Relaxed structures from a DFT study of an adatom of Au on free-standing monolayer 1T-ZrSe2

They can include metastable forms and reference structures, such as a clean host or a free molecule. Learned potentials proposed many of the starting structures, and made any amorphous part.

A slab (AuSe72Zr36, charge -2, net moment 1 μB), relaxed in r2SCAN+rVV10:
109
Lattice="22.7573 0 0 -11.3786 19.7084 0 0 0 19" pbc="T T F"
Se 9.483 1.07 7.712
Se 3.759 4.356 7.741
Se 7.575 4.361 7.685
Se 11.393 4.36 7.681
Se 15.209 4.358 7.748
Se 5.671 7.661 7.68
Se 9.485 7.663 7.653
Se 13.299 7.662 7.683
Se -3.785 10.944 7.746
Se -0.008 10.943 7.738
Se 3.775 10.959 7.711
Se 7.58 10.967 7.679
Se 11.39 10.968 7.687
Se 15.193 10.96 7.713
Se -5.688 14.242 7.744
Se -1.898 14.234 7.737
Se 1.897 14.243 7.739
Se 9.486 14.274 7.744
Se -3.8 17.512 7.742
Se 0.009 17.513 7.745
Se 5.654 1.069 7.757
Se 13.308 1.069 7.753
Se -1.894 7.637 7.805
Se 1.858 7.646 7.751
Se 17.106 7.647 7.754
Se 5.686 14.275 7.751
Se 13.279 14.276 7.759
Se -7.608 17.531 7.816
Se 3.817 17.53 7.802
Se 1.842 1.063 7.897
Se 17.132 1.062 7.892
Se -0.053 4.341 7.899
Se 19.025 4.341 7.891
Se 7.593 17.585 7.898
Se 11.379 17.582 7.895
Se 20.858 1.095 8
Zr 9.482 3.285 9.245
Zr 7.583 6.566 9.22
Zr 11.384 6.566 9.221
Zr 5.694 9.851 9.242
Zr 9.484 9.858 9.221
Zr 13.275 9.854 9.247
Zr 7.587 0.006 9.305
Zr 11.383 0.007 9.304
Zr 5.684 3.285 9.291
Zr 13.282 3.285 9.289
Zr 3.793 6.559 9.287
Zr 15.175 6.564 9.29
Zr 1.907 9.846 9.299
Zr 17.065 9.847 9.305
Zr -1.895 9.852 9.324
Zr -3.792 13.137 9.306
Zr 0.006 13.135 9.3
Zr 3.805 13.134 9.299
Zr 7.594 13.143 9.288
Zr 11.377 13.143 9.294
Zr 15.167 13.135 9.307
Zr -5.689 16.423 9.328
Zr -1.895 16.424 9.305
Zr 1.898 16.423 9.324
Zr 3.806 0.001 9.402
Zr 15.168 0.001 9.393
Zr 1.903 3.287 9.39
Zr 17.067 3.285 9.381
Zr -3.796 6.572 9.395
Zr 0.007 6.575 9.394
Zr -9.477 16.413 9.403
Zr 5.688 16.416 9.393
Zr 9.484 16.417 9.388
Zr -1.888 3.314 9.566
Zr -11.343 19.689 9.561
Zr 7.566 19.689 9.567
Se 7.612 2.201 10.85
Se 11.361 2.201 10.844
Se 5.721 5.49 10.836
Se 9.485 5.484 10.796
Se 13.252 5.488 10.836
Se 3.818 8.772 10.845
Se 7.598 8.752 10.793
Se 11.372 8.751 10.798
Se 15.153 8.769 10.846
Se 5.691 12.016 10.844
Se 9.484 12.01 10.837
Se 3.872 2.2 10.924
Se 15.105 2.198 10.921
Se 1.946 5.534 10.923
Se 17.027 5.528 10.922
Se -3.798 8.798 10.912
Se 0.016 8.798 10.905
Se -5.686 12.041 10.869
Se 1.902 12.041 10.863
Se 13.279 12.016 10.851
Se -1.891 12.055 10.879
Se -7.55 15.298 10.918
Se -3.775 15.319 10.879
Se -0.006 15.32 10.88
Se 3.767 15.296 10.904
Se 7.559 15.257 10.923
Se 11.409 15.257 10.925
Se -5.645 18.599 10.915
Se -1.892 18.613 10.868
Se 1.86 18.6 10.909
Se -1.891 5.546 11.039
Se -9.418 18.577 11.045
Se 5.629 18.574 11.038
Se 0.295 2.358 11.238
Se 18.685 2.35 11.224
Se 9.483 18.276 11.235
Au 20.873 1.09 11.347

A slab (AuSe72Zr36, charge +1), relaxed in rev-vdW-DF2:
109
Lattice="22.6628 0 0 -11.3314 19.6266 0 0 0 19" pbc="T T F"
Se 11.336 10.846 7.528
Se -3.773 10.884 7.549
Se -0.012 10.916 7.542
Se 3.775 10.894 7.528
Se 7.566 10.884 7.521
Se 15.105 10.88 7.536
Se 9.447 14.114 7.487
Se 13.22 14.142 7.514
Se -5.661 14.179 7.531
Se -1.897 14.205 7.535
Se 1.884 14.217 7.531
Se 5.665 14.196 7.532
Se 11.327 17.327 7.476
Se 9.429 1.098 7.633
Se 11.331 4.335 7.64
Se -1.88 7.599 7.644
Se 1.867 7.603 7.625
Se 5.674 7.611 7.591
Se 9.437 7.583 7.589
Se 13.231 7.581 7.597
Se 16.995 7.602 7.624
Se -7.558 17.474 7.6
Se -3.781 17.487 7.578
Se 0.005 17.474 7.585
Se 3.787 17.509 7.607
Se 5.607 1.116 7.681
Se 13.235 1.099 7.657
Se 7.516 4.323 7.662
Se 15.133 4.327 7.68
Se 3.733 4.364 7.744
Se 7.57 17.539 7.659
Se 17.061 1.098 7.761
Se 1.82 1.176 7.81
Se 20.786 1.209 7.912
Se -0.068 4.264 7.911
Se 18.994 4.308 7.857
Zr 11.374 19.328 9.01
Zr -5.634 9.782 9.145
Zr 5.65 9.797 9.12
Zr 9.456 9.787 9.134
Zr 13.22 9.781 9.134
Zr 1.896 9.858 9.118
Zr -7.508 13.006 9.098
Zr 7.515 12.999 9.105
Zr 11.362 13.021 9.113
Zr -3.768 13.108 9.111
Zr 0 13.082 9.106
Zr 3.771 13.123 9.082
Zr 9.387 16.169 9.057
Zr 13.291 16.221 9.144
Zr -5.662 16.355 9.124
Zr 5.665 16.372 9.139
Zr 11.343 0.006 9.207
Zr 9.448 3.264 9.226
Zr 11.332 6.515 9.198
Zr 3.799 6.577 9.235
Zr 7.569 6.552 9.209
Zr 15.102 6.558 9.232
Zr -1.911 9.84 9.159
Zr -1.877 16.356 9.151
Zr 1.878 16.364 9.16
Zr -3.768 19.608 9.203
Zr 15.123 -0.001 9.267
Zr 5.708 3.269 9.313
Zr 13.226 3.261 9.256
Zr 16.977 3.305 9.304
Zr 18.884 6.516 9.258
Zr 0.002 6.641 9.263
Zr -7.545 19.622 9.283
Zr 18.915 0.046 9.408
Zr 1.95 3.38 9.415
Zr -1.808 3.322 9.716
Se 7.546 8.747 10.735
Se 11.33 8.742 10.737
Se 3.786 8.819 10.748
Se -5.667 12.021 10.71
Se -1.879 12.031 10.711
Se 1.885 12.026 10.695
Se 5.657 12.014 10.695
Se 9.432 11.979 10.688
Se 13.234 11.98 10.7
Se -7.539 15.236 10.723
Se -3.776 15.249 10.715
Se 3.778 15.238 10.716
Se 7.565 15.225 10.7
Se 11.323 15.187 10.673
Se -0.001 15.267 10.723
Se -9.507 18.441 10.747
Se 7.567 2.159 10.838
Se 11.314 2.162 10.815
Se 5.677 5.491 10.823
Se 9.446 5.46 10.794
Se 13.203 5.467 10.807
Se -3.787 8.823 10.778
Se 0.011 8.813 10.777
Se 15.107 8.75 10.755
Se -5.662 18.48 10.791
Se -1.905 18.516 10.771
Se 1.867 18.51 10.793
Se 5.621 18.46 10.845
Se 3.796 2.132 10.903
Se 15.075 2.181 10.864
Se 16.976 5.498 10.859
Se 1.949 5.634 10.893
Se 9.381 18.267 10.911
Se 18.765 2.174 11.033
Se -1.931 5.697 10.968
Au 21.719 0.867 11.347
Se 0.159 3 11.524

A slab (AuSe72Zr36, net moment 1 μB), relaxed in rev-vdW-DF2:
109
Lattice="22.6628 0 0 -11.3314 19.6266 0 0 0 19" pbc="T T F"
Se 9.439 1.069 7.625
Se 7.545 4.347 7.594
Se 3.768 4.35 7.624
Se 11.34 4.35 7.595
Se 15.119 4.357 7.632
Se 1.855 7.616 7.643
Se 5.654 7.628 7.581
Se 9.446 7.632 7.567
Se 13.235 7.632 7.597
Se -3.775 10.903 7.645
Se -0.01 10.902 7.633
Se 3.759 10.915 7.604
Se 7.554 10.919 7.583
Se 11.341 10.921 7.596
Se 15.126 10.919 7.628
Se -1.893 14.177 7.636
Se 1.886 14.185 7.634
Se 5.664 14.214 7.646
Se 9.449 14.19 7.628
Se 0.003 17.444 7.643
Se 5.635 1.065 7.667
Se 13.248 1.071 7.656
Se -1.892 7.606 7.701
Se 17.028 7.62 7.659
Se -5.668 14.187 7.657
Se 13.227 14.215 7.67
Se -3.788 17.443 7.655
Se -7.577 17.459 7.725
Se 3.8 17.463 7.702
Se 1.828 1.038 7.792
Se 17.063 1.045 7.787
Se -0.074 4.327 7.781
Se 18.958 4.33 7.787
Se 7.549 17.529 7.785
Se 11.347 17.525 7.794
Se 20.775 1.09 7.963
Zr 7.561 0.001 9.231
Zr 11.326 0.001 9.22
Zr 1.939 3.301 9.212
Zr 5.689 3.271 9.223
Zr 9.443 3.277 9.172
Zr 13.197 3.272 9.222
Zr 16.946 3.301 9.219
Zr 7.558 6.545 9.155
Zr 11.328 6.545 9.163
Zr 3.788 6.562 9.207
Zr 15.097 6.563 9.224
Zr -5.669 9.82 9.223
Zr -1.889 9.816 9.228
Zr 1.892 9.82 9.203
Zr 5.671 9.811 9.152
Zr 9.443 9.811 9.156
Zr 13.216 9.811 9.174
Zr -7.551 13.08 9.234
Zr -3.774 13.086 9.228
Zr -0.002 13.086 9.215
Zr 3.774 13.08 9.205
Zr 7.543 13.065 9.21
Zr 11.344 13.065 9.226
Zr 9.443 16.297 9.217
Zr -1.888 16.354 9.226
Zr 1.887 16.355 9.228
Zr 3.806 0.004 9.326
Zr 15.081 0.005 9.307
Zr 0.017 6.566 9.298
Zr 18.868 6.565 9.308
Zr 5.655 16.331 9.302
Zr 13.231 16.33 9.328
Zr -5.663 16.355 9.253
Zr -1.888 3.325 9.491
Zr -11.286 19.601 9.494
Zr 7.51 19.602 9.494
Se 9.44 5.46 10.747
Se 7.555 8.723 10.737
Se 11.323 8.721 10.748
Se 3.824 2.218 10.839
Se 7.578 2.195 10.793
Se 11.309 2.191 10.789
Se 15.059 2.21 10.835
Se 1.941 5.485 10.824
Se 5.688 5.472 10.775
Se 13.195 5.466 10.784
Se 16.948 5.481 10.836
Se 3.797 8.741 10.771
Se 15.089 8.738 10.792
Se -3.781 8.762 10.841
Se 0.012 8.762 10.83
Se -5.662 11.992 10.817
Se -1.883 12.002 10.808
Se 1.891 11.993 10.796
Se 5.661 11.968 10.773
Se 9.438 11.965 10.778
Se 13.221 11.968 10.796
Se 3.748 15.237 10.832
Se 7.553 15.206 10.828
Se 11.324 15.207 10.842
Se -3.763 15.259 10.82
Se -0.003 15.258 10.807
Se -1.884 18.535 10.815
Se 1.853 18.522 10.839
Se -7.525 15.238 10.859
Se -5.627 18.527 10.858
Se -1.885 5.532 10.964
Se -9.381 18.502 10.982
Se 5.598 18.496 10.965
Se 0.267 2.341 11.098
Se 18.621 2.336 11.1
Se 9.439 18.229 11.1
Au 20.778 1.092 11.433

A slab (AuSe72Zr36, charge -1), relaxed in rev-vdW-DF2:
109
Lattice="22.6628 0 0 -11.3314 19.6266 0 0 0 19" pbc="T T F"
Se 7.543 4.345 7.621
Se 11.346 4.344 7.623
Se 5.646 7.631 7.621
Se 9.445 7.633 7.587
Se 13.243 7.631 7.623
Se 7.547 10.924 7.622
Se 11.342 10.924 7.622
Se 5.631 1.062 7.7
Se 9.445 1.063 7.662
Se 13.258 1.062 7.704
Se 3.747 4.345 7.681
Se 15.142 4.343 7.686
Se 1.846 7.617 7.701
Se 17.042 7.616 7.703
Se -3.769 10.9 7.697
Se -0.006 10.901 7.697
Se 3.754 10.919 7.662
Se 15.134 10.918 7.662
Se -5.664 14.183 7.696
Se -1.887 14.175 7.69
Se 1.89 14.184 7.697
Se 5.66 14.222 7.702
Se 9.444 14.213 7.684
Se 13.228 14.221 7.701
Se -3.782 17.442 7.696
Se 0.008 17.443 7.697
Se -1.888 7.604 7.766
Se -7.579 17.461 7.764
Se 3.804 17.462 7.768
Se 1.822 1.048 7.855
Se 17.065 1.049 7.861
Se -0.07 4.326 7.855
Se 18.955 4.326 7.859
Se 7.552 17.526 7.86
Se 11.335 17.525 7.858
Se 20.774 1.09 8.011
Zr 9.444 3.278 9.196
Zr 7.554 6.542 9.177
Zr 11.333 6.543 9.178
Zr 5.673 9.811 9.196
Zr 9.444 9.816 9.178
Zr 13.216 9.81 9.197
Zr 7.556 0.011 9.271
Zr 11.331 0.011 9.273
Zr 1.914 3.286 9.319
Zr 5.672 3.274 9.25
Zr 13.216 3.275 9.254
Zr 16.975 3.285 9.328
Zr 3.782 6.547 9.251
Zr 15.105 6.546 9.254
Zr -1.887 9.814 9.288
Zr 1.899 9.81 9.271
Zr 16.989 9.81 9.273
Zr -3.777 13.084 9.274
Zr 0.003 13.084 9.275
Zr 3.787 13.079 9.272
Zr 7.554 13.079 9.253
Zr 11.334 13.079 9.252
Zr 15.102 13.079 9.271
Zr 9.444 16.326 9.326
Zr -5.663 16.356 9.287
Zr -1.887 16.358 9.274
Zr 1.889 16.356 9.289
Zr 3.798 0.005 9.37
Zr 15.09 0.006 9.375
Zr 0.014 6.558 9.371
Zr 18.873 6.557 9.374
Zr -9.435 16.338 9.37
Zr 5.66 16.339 9.373
Zr -1.887 3.317 9.564
Zr -11.29 19.604 9.564
Zr 7.516 19.603 9.568
Se 7.581 2.2 10.823
Se 11.305 2.2 10.826
Se 5.697 5.47 10.813
Se 9.444 5.463 10.768
Se 13.191 5.47 10.817
Se 3.807 8.737 10.824
Se 7.564 8.718 10.767
Se 11.323 8.718 10.768
Se 15.08 8.738 10.826
Se 5.669 11.963 10.825
Se 9.444 11.959 10.815
Se 13.219 11.963 10.824
Se 3.849 2.204 10.895
Se 15.038 2.204 10.901
Se 1.945 5.502 10.896
Se 16.943 5.504 10.901
Se -3.785 8.768 10.896
Se 0.01 8.767 10.895
Se -5.666 11.994 10.858
Se -1.887 12.006 10.863
Se 1.892 11.993 10.858
Se -7.519 15.237 10.894
Se 3.744 15.236 10.896
Se 7.539 15.192 10.899
Se 11.35 15.193 10.898
Se -3.767 15.26 10.862
Se -0.009 15.26 10.863
Se -5.622 18.523 10.893
Se -1.888 18.539 10.858
Se 1.846 18.522 10.897
Se -1.886 5.534 11.043
Se -9.37 18.496 11.041
Se 5.595 18.495 11.045
Se 0.3 2.354 11.201
Se 18.591 2.354 11.207
Se 9.446 18.193 11.206
Au 20.777 1.091 11.413
